Relaxed surfaces of TlIn3P4 (I-42m)

Miller indices refer to the conventional cell with roughly a = 5.9 Å, c = 11.8 Å. A slab's termination, or an adsorbate's site, needn't be the most stable one. Unless it was free, the lattice is the bulk crystal's, which may come from another functional.

A (110) slab (9 In, 12 P and 3 Tl atoms), relaxed in r2SCAN+rVV10 with the first 8 atoms held:
24
Lattice="7.2463 0 0 -2.4158 6.8318 0 0 0 24.8924" pbc="T T F"
In 3.623 0 11.417
P 3.64 2.55 11.384
In -1.208 3.416 11.417
P -1.191 5.966 11.451
In 0 0 13.509
P -0.036 2.546 13.509
Tl 2.415 3.416 13.509
P 2.418 6.017 13.509
P 3.503 2.647 7.029
P -1.312 6.052 6.957
In 3.305 0.219 7.658
In 5.726 3.643 7.658
In 2.449 3.392 9.248
Tl -2.375 6.803 9.24
P 0.029 2.579 9.337
P 2.408 5.944 9.337
P 3.676 2.524 15.626
P -1.172 5.953 15.559
In -1.169 3.404 15.668
In 1.231 6.799 15.668
In 2.109 3.633 17.243
Tl 6.914 0.235 17.281
P -0.123 2.708 17.908
P 2.237 6.045 17.908

A (102) slab (15 In, 20 P and 5 Tl atoms), relaxed in r2SCAN+rVV10:
40
Lattice="5.9164 0 0 0 16.7345 0 0 0 22.8296" pbc="T T F"
P 1.38 4.242 6.995
P 1.456 8.381 6.96
P 1.408 12.541 7.04
P 1.4 16.675 6.999
Tl 2.638 2.097 7.623
In 2.668 6.293 7.658
In 2.667 10.465 7.666
In 2.666 14.617 7.682
In 0.133 -0.002 9.233
In 0.131 4.189 9.241
Tl 0.155 8.375 9.242
P 4.591 2.091 9.325
P 4.549 6.256 9.33
P 4.539 10.484 9.346
In 0.132 12.542 9.266
P 4.59 14.64 9.303
P 1.536 0.044 11.398
In 3.077 2.099 11.385
P 1.59 4.188 11.371
In 3.072 6.276 11.415
In 3.077 10.453 11.444
P 1.536 12.508 11.432
Tl 3.049 14.643 11.415
P 1.59 8.364 11.459
P 4.539 2.068 13.484
P 4.549 6.296 13.5
P 4.591 10.461 13.505
P 4.59 14.647 13.527
In 0.132 0.01 13.564
Tl 0.155 4.177 13.588
In 0.131 8.363 13.589
In 0.133 12.554 13.597
In 2.666 14.67 15.148
In 2.667 2.087 15.163
In 2.668 6.259 15.172
Tl 2.638 10.455 15.206
P 1.408 0.011 15.79
P 1.38 8.31 15.835
P 1.4 12.611 15.83
P 1.456 4.171 15.87

A (101) slab (18 In, 24 P and 6 Tl atoms), relaxed in r2SCAN+rVV10 with the first 22 atoms held:
48
Lattice="5.9164 0 0 0 13.23 0 0 0 30.2755" pbc="T T F"
In 0 1.323 11.843
In 2.958 7.938 11.843
P 1.455 5.983 12.492
P 4.414 12.598 12.492
Tl 2.958 3.969 13.165
Tl 0 10.584 13.165
P 1.455 1.956 13.839
P 4.414 8.571 13.839
In 2.958 0 14.488
In 0 6.615 14.488
P 4.461 4.638 15.18
P 1.503 11.253 15.18
In 0 2.646 15.811
In 2.958 9.261 15.811
P 4.461 0.654 16.443
P 1.503 7.269 16.443
In 2.958 5.292 17.134
In 0 11.907 17.134
P 1.455 3.337 17.784
P 4.414 9.952 17.784
Tl 2.958 1.323 18.457
Tl 0 7.938 18.457
Tl 3.413 5.625 7.231
P 5.2 2.881 7.544
P 4.305 11.314 8.301
Tl 5.525 0.383 8.358
P 0.902 4.166 8.376
In 2.986 2.773 9.25
In 5.513 9.468 9.539
P 4.301 7.253 9.724
P 1.645 0.704 9.944
In 5.887 5.359 10.499
In 3.008 11.879 10.456
P 1.513 9.917 11.121
P 4.462 3.362 11.235
P 1.461 12.476 19.049
P 4.403 5.931 19.165
In 0.055 4.023 19.832
In 2.937 10.525 19.815
P 4.635 1.97 20.402
P 1.356 8.642 20.65
In 2.533 6.394 20.812
In 0.037 13.112 21.048
In 2.626 2.263 21.876
P 3.865 11.747 21.927
P 1.371 4.482 22
P 2.228 13.081 22.724
In 0.364 10.313 23.012
